Relaxed structures: amorphous C79H21 at 1.990 g/cm³

A learned potential made each cell by melting and quenching, and DFT then relaxed it at 0 K.

A cell of the glass, at a fixed density (C91H24), relaxed in r2SCAN+rVV10:
115
Lattice="9.7688 0 0 0 9.7688 0 0 0 9.7688" pbc="T T T"
C 2.837 2.552 0.037
C 3.009 1.172 0.053
C 9.357 6.623 0.121
C 7.26 0.91 0.197
C 4.209 4.473 0.179
C 3.282 7.944 0.377
C 8.849 8.983 0.472
C 1.625 3.044 0.659
C 8.017 3.686 0.7
C 3.75 6.707 0.77
C 5.457 4.374 0.986
C 2.592 0.443 1.16
C 8.619 6.221 1.266
C 3.221 8.944 1.346
H 5.412 3.411 1.518
C 7.009 1.123 1.606
C 8.305 4.882 1.584
C 8.212 8.633 1.729
H 5.945 1.285 1.811
C 7.798 2.463 1.824
H 8.822 2.102 1.919
C 4.644 6.554 1.872
C 1.372 2.442 1.963
C 5.494 5.479 1.987
C 8.095 7.294 2.106
C 1.995 1.158 2.214
H 0.474 4.19 2.588
C 3.801 8.708 2.57
C 7.578 9.763 2.556
C 4.829 7.696 2.717
C 0.707 3.186 2.932
C 7.706 4.623 2.899
C 7.323 3.196 2.988
H 0.974 7.969 3.024
C 6.476 5.56 3.099
H 8.364 0.442 3.187
C 7.195 6.899 3.285
C 6.079 7.936 3.298
C 6.404 9.301 3.401
C 2.111 0.534 3.465
C 3.317 9.474 3.622
H 1.828 5.778 3.675
C 6.553 2.83 4.043
C 5.571 0.384 4.097
C 8.597 5.035 4.059
C 1.246 7.779 4.059
C 0.297 2.937 4.268
C 5.764 5.253 4.384
C 1.685 6.54 4.437
C 1.21 0.557 4.537
C 8.051 6.248 4.514
C 4.217 0.051 4.641
C 6.055 1.617 4.584
C 5.953 3.914 4.901
C 9.33 4.105 4.86
C 0.583 1.76 5.033
H 4.594 6.978 5.007
C 1.042 8.887 5.082
H 4.991 3.546 5.274
H 9.755 8.813 5.432
C 5.198 6.178 5.457
H 2.664 4.158 5.595
H 6.538 4.035 5.836
C 1.968 6.211 5.796
C 3.809 0.4 5.922
C 7.759 6.272 5.884
C 5.859 1.634 5.998
C 6.45 6.945 6.132
C 9.222 4.29 6.24
C 1.921 8.54 6.228
C 2.735 5.002 6.292
C 6.45 8.288 6.421
H 5.5 8.796 6.372
C 0.69 1.966 6.544
C 4.295 5.451 6.522
C 4.773 1.142 6.637
H 1.779 2.135 6.59
C 8.397 5.337 6.722
C 2.911 9.367 6.702
C 1.921 7.217 6.754
C 7.611 9.032 6.821
C 7.011 1.766 6.854
H 4.815 4.593 6.948
C 7.782 0.625 7.123
H 8.451 8.4 7.113
C 0.033 3.233 7.175
H 0.55 9.625 7.195
H 4.278 6.182 7.323
C 0.436 0.853 7.593
C 2.152 4.65 7.695
C 7.27 2.797 7.775
H 8.152 5.366 7.778
C 4.593 1.445 8
C 1.102 3.853 8.086
C 2.396 6.986 8.094
C 3.175 9.255 8.1
C 8.838 1.035 8.153
C 8.699 2.708 8.194
H 1.174 0.963 8.388
C 4.992 2.683 8.598
C 6.267 3.33 8.569
C 2.577 5.709 8.625
H 0.242 8.181 8.622
C 3.707 0.657 8.707
C 2.842 8.112 8.808
H 6.608 1.435 9.306
C 3.935 3.25 9.316
H 0.031 5.872 9.25
H 6.915 5.219 9.375
C 8.433 0.41 9.507
C 9.045 3.375 9.457
C 0.689 3.567 9.489
C 9.493 7.943 9.54
C 6.654 4.214 9.732
C 3.443 5.578 9.751

A cell of the glass, at a fixed density (C91H24), relaxed in r2SCAN+rVV10:
115
Lattice="9.7688 0 0 0 9.7688 0 0 0 9.7688" pbc="T T T"
C 0.448 3.953 0.119
H 8.096 2.638 0.239
C 4.784 5.845 0.179
H 4.473 8.803 0.314
C 2.514 2.941 0.646
H 4.323 1.864 0.673
C 1.124 2.801 0.723
C 3.051 4.324 0.741
C 0.098 6.606 0.728
C 9.459 9.082 0.685
C 6.955 0.619 0.843
C 9.033 4.423 0.78
H 2.314 8.164 0.771
C 3.295 1.85 0.974
C 8.1 3.388 1.013
C 8.815 5.764 1.081
C 7.381 6.267 1.091
H 6.269 9.623 1.245
H 5.542 2.247 1.297
C 8.326 9.751 1.314
C 4.985 6.15 1.544
C 0.152 7.898 1.469
C 0.667 1.822 1.627
C 2.795 0.764 1.679
C 6.45 1.905 1.775
H 9.411 1.871 1.938
C 7.25 3.133 2.022
C 2.957 4.928 1.995
C 6.3 6.393 1.979
H 3.457 9.72 1.959
C 1.483 0.789 2.133
C 3.795 5.992 2.385
H 2.263 4.519 2.728
C 0.665 7.974 2.718
C 8.304 0.098 2.771
H 6.462 6.567 3.034
C 6.13 1.311 3.066
C 7.078 3.964 3.231
C 1.01 9.489 3.196
H 9.179 4.19 3.262
C 6.971 0.288 3.399
C 3.567 6.85 3.492
C 9.394 0.193 3.638
C 8.262 4.672 3.598
C 1.014 6.955 3.731
H 4.442 7.394 3.826
C 5.024 1.681 3.868
C 5.877 4.027 4.026
C 4.829 3.055 4.211
C 8.471 5.916 4.186
C 2.391 7.132 4.165
C 6.514 9.125 4.317
C 2.07 9.369 4.303
C 4.365 0.581 4.477
C 2.905 0.715 4.628
C 0.11 6.263 4.609
C 7.424 6.735 4.641
C 5.175 9.205 4.74
C 7.509 8.172 4.837
C 9.328 0.917 4.963
H 8.445 1.565 4.965
C 2.163 1.798 5.086
C 5.694 4.993 5.096
C 2.275 8.244 5.159
C 3.999 3.474 5.345
C 0.754 1.826 5.357
C 6.415 6.142 5.418
H 4.788 8.456 5.421
C 2.805 2.913 5.808
C 4.615 4.641 5.908
C 0.394 5.702 5.869
H 2.504 5.718 5.879
H 0.215 8.952 5.941
H 6.619 1.879 6.019
C 8.072 8.557 6.014
C 9.134 9.622 6.13
C 0.595 2.855 6.329
C 9.095 4.888 6.473
H 8.125 5.329 6.644
C 1.706 5.8 6.631
C 2.265 8.281 6.558
C 1.845 3.411 6.73
C 9.149 3.561 6.664
C 6.45 6.669 6.738
H 4.184 1.036 6.794
C 6.34 1.453 6.974
H 8.244 3.062 6.98
C 7.625 7.645 7.128
C 4.48 5.214 7.198
C 1.955 7.108 7.346
C 9.414 0.439 7.45
C 5.103 1.021 7.353
H 8.481 7.099 7.54
C 2.129 9.425 7.54
C 5.569 6.064 7.637
C 1.996 4.609 7.661
H 7.291 8.305 7.944
C 7.201 1.298 8.117
C 3.46 4.859 8.115
C 0.825 9.767 8.104
C 8.583 1.133 8.25
C 5.199 0.455 8.669
C 1.672 7.178 8.7
C 2.961 9.148 8.694
H 7.877 6.225 8.823
C 1.042 4.829 8.949
C 5.777 6.204 9.037
C 6.479 0.793 9.206
H 9.002 1.347 9.226
C 4.244 9.321 9.151
C 0.904 6.194 9.375
C 0.692 9.244 9.412
C 3.722 5.027 9.49
C 7.065 6.335 9.515
C 1.973 8.429 9.542

A cell of the glass, at a fixed density (C90H24), relaxed in r2SCAN+rVV10:
114
Lattice="9.7337 0 0 0 9.7337 0 0 0 9.7337" pbc="T T T"
C 9.717 2.091 0.019
C 6.304 6.143 0.068
C 7.653 6.498 0.148
C 3.051 1.225 0.192
C 4.731 4.457 0.228
C 8.698 5.535 0.153
C 3.845 7.622 0.237
C 1.253 6.589 0.256
C 7.814 7.881 0.488
H 4.048 8.647 0.552
C 3.864 2.203 0.679
H 2.832 0.371 0.811
C 0.304 5.745 0.803
C 5.06 6.709 0.807
C 2.432 7.139 1.017
C 4.235 5.489 1.071
C 9.166 1.639 1.222
C 6.905 0.519 1.437
C 0.787 9.167 1.393
H 5.971 9.705 1.631
H 5.434 7.186 1.723
C 9.409 0.367 1.772
C 6.874 1.897 1.898
C 8.121 2.426 1.922
C 0.666 4.943 1.949
C 2.994 5.959 1.883
C 7.974 8.124 1.883
C 1.74 8.219 1.981
C 4.311 2.26 2.155
C 2.019 4.904 2.265
C 8.072 9.553 2.298
C 5.774 2.604 2.353
H 7.86 6.083 2.384
H 4.052 1.286 2.605
C 8.038 7.092 2.733
C 0.078 3.962 2.825
C 8.683 3.191 2.974
C 3.682 3.355 2.969
C 5.912 3.774 3.046
C 2.31 3.742 3.058
H 4.266 7.267 3.146
H 6.848 4.267 3.248
C 3.256 6.847 3.263
C 2.238 8.004 3.261
C 4.647 4.217 3.447
C 1.117 3.24 3.568
C 8.065 9.722 3.784
C 8.468 7.242 4.116
H 9.477 6.799 4.197
H 4.473 9.278 4.232
C 0.505 2.25 4.44
C 8.713 2.518 4.367
H 7.164 5.538 4.467
C 3.257 6.024 4.511
C 8.505 8.679 4.514
H 6.794 1.557 4.587
C 4.197 5.018 4.586
C 1.945 8.557 4.587
C 7.847 1.259 4.652
C 7.55 6.375 5.044
C 2.078 0.316 5.078
H 8.426 3.264 5.123
C 0.874 1.146 5.156
C 4.338 9.305 5.325
H 6.678 6.944 5.381
H 4.831 3.278 5.634
C 4.129 4.102 5.621
C 2.326 6.247 5.566
C 1.851 7.61 5.599
H 3.98 8.294 5.561
H 6.406 8.801 5.601
C 3.293 0.602 5.684
C 8.793 9.08 5.874
C 5.621 9.446 5.961
C 8.206 0.762 6.085
H 8.783 4.887 6.143
C 8.411 5.909 6.141
C 9.668 0.587 6.156
C 2.996 4.028 6.395
C 2.088 5.148 6.527
H 1.563 7.977 6.565
C 3.655 1.608 6.726
C 5.88 0.57 6.94
C 8.997 6.786 6.986
C 8.504 8.195 7.005
C 2.835 2.809 7.088
H 0.337 0.636 7.163
C 7.336 0.565 7.382
C 4.855 1.504 7.44
C 1.057 5.017 7.518
H 1.048 9.029 7.703
C 0.327 6.313 7.801
C 7.762 8.897 7.882
H 3.272 8.327 7.997
C 1.98 2.794 8.147
H 3.558 6.576 8.083
H 4.917 7.713 8.124
C 0.93 3.796 8.282
C 5.216 2.491 8.459
C 3.886 7.552 8.455
C 7.274 1.34 8.68
C 6.59 2.633 8.734
C 1 8.555 8.666
C 0.893 7.164 8.752
C 2.057 1.598 8.972
C 9.611 3.382 9.174
C 7.071 3.877 9.214
C 0.846 1.061 9.297
C 7.589 8.852 9.296
C 4.371 3.159 9.504
C 8.433 4.23 9.454
C 6.056 4.824 9.532
C 7.251 0.433 9.717
C 0.895 9.414 9.732

A cell of the glass, at a fixed density (C90H24), relaxed in r2SCAN+rVV10:
114
Lattice="9.7337 0 0 0 9.7337 0 0 0 9.7337" pbc="T T T"
C 0.848 2.379 0.015
C 7.079 5.294 0.043
C 8.846 9.395 0.055
C 2.679 5.846 0.198
C 5.329 8.684 0.184
C 4.114 5.89 0.321
H 0.33 6.862 0.262
C 5.848 3.164 0.356
C 3.657 1.62 0.609
C 3.961 9.041 0.741
C 0.497 9.447 0.659
C 8.278 5.597 0.774
C 0.542 3.115 0.96
C 6.119 4.555 0.964
H 2.051 6.085 1.056
C 7.944 9.008 1.097
C 4.897 5.392 1.336
H 6.654 7.387 1.278
C 6.498 8.48 1.259
H 6.396 1.431 2.04
C 3.034 1.641 1.952
C 8.29 4.946 1.989
C 3.623 9.001 2.038
C 0.404 9.265 2.006
C 0.659 3.824 2.107
C 6.918 4.434 2.324
C 8.746 8.955 2.298
C 2.678 0.39 2.469
C 9.486 4.692 2.734
C 5.957 8.758 2.667
C 2.888 2.857 2.782
C 1.906 3.79 2.861
C 4.825 5.369 2.859
C 6.486 1.85 3.033
C 4.613 8.516 3.003
H 4.612 4.334 3.144
H 6.713 6.542 3.093
C 1.382 9.698 3.119
C 6.737 3.191 3.224
C 6.373 5.531 3.314
H 9.604 1.508 3.364
H 3.663 2.925 3.54
C 3.948 6.228 3.639
C 8.208 9.116 3.57
H 1.619 8.807 3.708
C 6.813 9.269 3.677
C 1.761 4.899 3.778
C 0.353 5.228 3.923
C 0.455 0.85 4.021
C 6.534 0.92 4.135
C 2.704 5.885 4.132
C 4.372 7.571 4.197
C 6.845 3.643 4.569
C 9.179 9.515 4.646
C 6.763 5.036 4.679
H 5.337 7.484 4.723
H 0.062 8.618 4.763
H 9.19 3.315 5.041
C 9.679 6.011 5.056
C 2.273 6.893 5.061
C 0.853 1.678 5.181
C 3.279 7.866 5.173
H 4.32 1.889 5.27
C 6.84 1.396 5.419
H 3.968 0.061 5.592
C 0.167 2.746 5.612
C 6.958 2.75 5.637
C 1.009 6.783 5.626
H 5.353 4.062 5.765
C 3.185 9.073 5.8
C 3.84 2.604 5.926
C 8.69 0.083 6.034
C 7.18 5.66 5.969
C 8.541 6.13 5.988
C 4.448 3.789 6.232
C 7.483 0.568 6.432
C 1.704 1.219 6.381
C 2.026 9.513 6.419
C 2.632 2.379 6.537
H 7.17 3.127 6.632
C 0.556 7.456 6.804
C 0.936 8.805 6.98
C 0.441 2.955 7.096
C 1.941 3.413 7.196
C 4.017 4.664 7.228
C 9.066 6.813 7.17
C 9.56 0.046 7.275
C 6.456 5.614 7.258
C 0.67 1.455 7.504
H 9.443 3.544 7.652
C 2.664 4.518 7.738
C 5.038 5.556 7.665
H 4.655 0.985 7.792
C 7.445 0.685 7.878
H 5.747 7.989 7.874
C 8.567 0.039 8.435
C 8.552 6.443 8.431
C 5.196 1.615 8.476
C 7.269 5.737 8.46
C 6.559 1.574 8.572
H 3.49 0.26 8.652
H 1.643 9.076 8.738
C 2.087 5.26 8.84
C 4.792 6.409 8.82
C 5.274 7.677 8.808
C 1.126 1.398 8.88
H 1.013 5.131 8.924
H 5.623 9.602 9.42
C 1.637 0.126 9.502
C 6.947 2.566 9.543
C 3.17 0.321 9.686
C 4.667 2.322 9.66
H 7.97 2.89 9.69
C 9.135 6.404 9.7

A cell of the glass, at a fixed density (C91H24), relaxed in r2SCAN+rVV10:
115
Lattice="9.7688 0 0 0 9.7688 0 0 0 9.7688" pbc="T T T"
C 6.076 2.906 0.02
C 1.656 1.118 0.15
C 4.16 6.142 0.214
C 1.512 3.534 0.269
C 4.778 8.308 0.347
H 8.663 0.929 0.38
C 2.388 8.311 0.43
H 4.678 1.436 0.528
C 7.063 3.746 0.468
C 5.855 9.217 0.641
C 9.165 4.579 0.692
C 1.411 9.466 0.653
C 5.004 2.411 0.888
C 0.759 4.654 0.85
C 1.486 2.271 1.11
C 3.741 3.219 1.05
C 3.642 8.055 1.32
C 3.621 6.559 1.405
H 1.197 9.528 1.73
H 0.617 2.18 1.772
C 2.797 2.287 1.793
C 7.11 4.393 1.75
C 8.409 4.937 1.815
C 6.6 9.036 1.763
H 5.419 2.248 1.887
C 1.312 5.474 1.871
H 7.426 9.726 1.902
C 3.815 4.354 2.033
C 2.797 5.543 2.192
H 3.626 8.645 2.237
H 5.861 7.1 2.402
C 6.56 7.894 2.648
C 0.468 6.247 2.717
C 3.035 1.485 2.827
C 8.9 5.806 2.771
C 6.273 4.525 2.877
H 5.051 0.641 3.019
C 4.803 4.58 2.953
H 2.141 0.994 3.198
H 8.451 1.941 3.529
C 7.584 7.601 3.532
C 4.232 1.118 3.552
C 0.96 7.311 3.631
C 2.843 5.797 3.72
C 7.902 6.181 3.701
C 8.524 8.642 3.866
C 6.872 5.253 3.955
C 0.191 8.465 3.971
H 2.1 5.068 4.073
C 4.185 5.304 4.055
H 6.811 0.048 4.219
C 7.894 0.036 4.191
C 2.268 7.148 4.157
C 8.603 1.282 4.418
H 2.407 3.126 4.355
C 0.302 1.086 4.64
C 0.872 9.571 4.592
C 4.251 1.127 4.884
C 2.769 8.119 5.091
C 4.79 5.224 5.245
C 6.217 5.249 5.214
C 0.764 2.242 5.305
C 2.059 9.304 5.313
C 2.152 2.774 5.365
C 8.26 2.141 5.605
C 5.225 0.4 5.721
H 1.805 4.856 5.729
C 3.202 1.722 5.799
C 9.445 2.825 5.973
C 3.904 7.99 6.01
C 2.437 0.567 6.336
C 2.15 3.984 6.282
C 4.969 8.925 6.274
C 7.18 2.109 6.438
C 6.709 5.542 6.442
C 5.997 1.286 6.568
H 3.749 2.186 6.625
H 3.176 4.203 6.599
C 4.421 5.591 6.566
C 9.146 5.24 6.836
C 8.003 5.988 6.774
C 4.098 6.905 6.849
H 7.694 9.322 6.776
C 9.533 3.785 7.123
C 5.939 8.225 7.17
C 7.287 8.384 7.151
C 8.233 7.326 7.351
C 1.314 3.969 7.55
C 5.641 5.607 7.471
C 0.295 6.071 7.475
C 1.885 0.592 7.556
C 7.357 2.755 7.72
C 5.478 1.458 7.829
C 9.546 7.325 7.847
H 1.288 9.493 7.79
C 5.255 7.073 7.86
C 1.331 5.408 8.001
H 4.586 0.963 8.192
C 8.468 3.435 8.2
H 5.764 4.922 8.313
H 9.041 0.817 8.435
C 6.265 2.388 8.533
C 1.879 1.562 8.65
C 1.856 3.089 8.66
C 2.21 6.053 8.853
C 0.524 7.974 8.869
H 7.948 9.412 9.148
C 8.851 0.218 9.338
C 4.817 7.22 9.272
C 1.845 7.427 9.281
C 3.212 5.236 9.37
C 8.313 3.9 9.528
C 2.962 3.811 9.618
C 0.207 9.07 9.613
H 6.189 0.178 9.683

A cell of the glass, at a fixed density (C90H24), relaxed in r2SCAN+rVV10:
114
Lattice="9.7337 0 0 0 9.7337 0 0 0 9.7337" pbc="T T T"
C 3.481 3.373 0.203
C 1.317 5.747 0.256
C 1.146 7.089 0.318
C 2.247 0.389 0.488
C 6.64 3.036 0.494
C 5.921 4.263 0.547
C 1.438 1.571 0.551
C 8.027 7.92 0.655
H 3.369 2.512 0.831
C 3.638 4.725 0.786
C 8.11 6.526 0.775
C 7.227 0.389 1.241
C 2.34 5.352 1.329
C 2.115 7.688 1.277
C 7.356 8.761 1.534
C 4.91 4.277 1.574
C 0.947 2.054 1.71
C 6.207 2.398 1.72
C 2.236 9.152 1.654
C 2.762 6.679 1.883
H 4.389 8.962 1.887
H 8.39 2.697 1.961
C 0.526 3.459 1.951
C 7.775 5.946 1.972
H 0.119 9.061 1.992
C 8.938 3.621 2.1
C 6.59 1.152 2.233
C 5.294 3.185 2.43
C 1.657 4.379 2.387
C 3.54 9.372 2.441
C 1.004 9.438 2.508
H 3.729 0.706 2.577
C 8.147 4.724 2.627
H 3.541 6.76 2.631
H 2.469 3.699 2.672
H 9.593 6.501 2.796
C 7.002 8.211 2.78
C 0.771 1.144 2.891
C 7.251 6.85 2.926
H 9.432 1.214 3.135
H 1.113 8.864 3.411
H 3.511 8.894 3.427
C 6.296 0.683 3.569
C 1.397 5.234 3.592
C 0.555 6.335 3.595
C 5.238 2.922 3.819
C 6.643 9.011 3.91
H 9.308 2.838 4.037
C 7.876 4.891 3.996
C 7.349 6.218 4.138
H 2.535 1.106 4.177
C 1.538 1.548 4.185
H 1.673 2.629 4.215
H 4.902 4.982 4.226
C 5.668 1.669 4.401
C 0.717 7.317 4.545
C 2.326 5.119 4.602
H 9.728 8.119 4.632
C 4.935 3.987 4.656
H 2.885 4.205 4.653
C 9.023 3.012 5.058
C 8.244 4.164 5.175
C 6.766 8.321 5.154
C 7.239 6.966 5.263
C 1.903 7.381 5.254
C 2.709 6.218 5.367
C 0.838 1.143 5.451
C 5.26 1.466 5.764
C 9.517 2.039 5.961
C 4.605 3.791 5.978
C 2.167 8.53 6.098
C 1.205 0.011 6.181
C 3.835 6.153 6.289
C 5.219 0.2 6.375
C 8.04 4.836 6.449
C 4.58 2.48 6.493
C 7.505 6.218 6.475
C 6.248 8.863 6.454
C 4.253 4.891 6.791
C 4.358 7.346 6.802
C 3.449 8.471 6.946
C 5.681 7.613 7.125
H 7.056 9.285 7.071
C 4.123 9.721 7.181
C 8.901 1.822 7.257
C 0.493 9.546 7.366
C 6.66 6.618 7.495
C 2.17 7.939 7.54
C 8.321 4.161 7.649
H 2.196 6.863 7.632
C 3.953 2.235 7.748
C 9.204 0.597 7.865
C 8.131 2.751 8.025
H 1.196 4.883 8.038
C 3.623 0.927 8.08
C 4.022 4.661 8.136
C 1.026 8.526 8.136
C 3.769 3.351 8.599
C 8.938 4.947 8.723
C 6.711 5.905 8.716
C 8.544 0.121 9.003
C 0.678 4.797 9.011
C 0.361 7.975 9.181
C 3.203 0.228 9.288
C 7.499 2.328 9.292
H 0.865 3.772 9.323
C 4.203 5.548 9.316
C 8.078 5.753 9.297
H 3.889 6.589 9.254
H 1.439 2.171 9.382
C 5.7 5.336 9.409
H 3.772 9.038 9.411
C 8.847 8.549 9.455
C 7.679 0.951 9.729
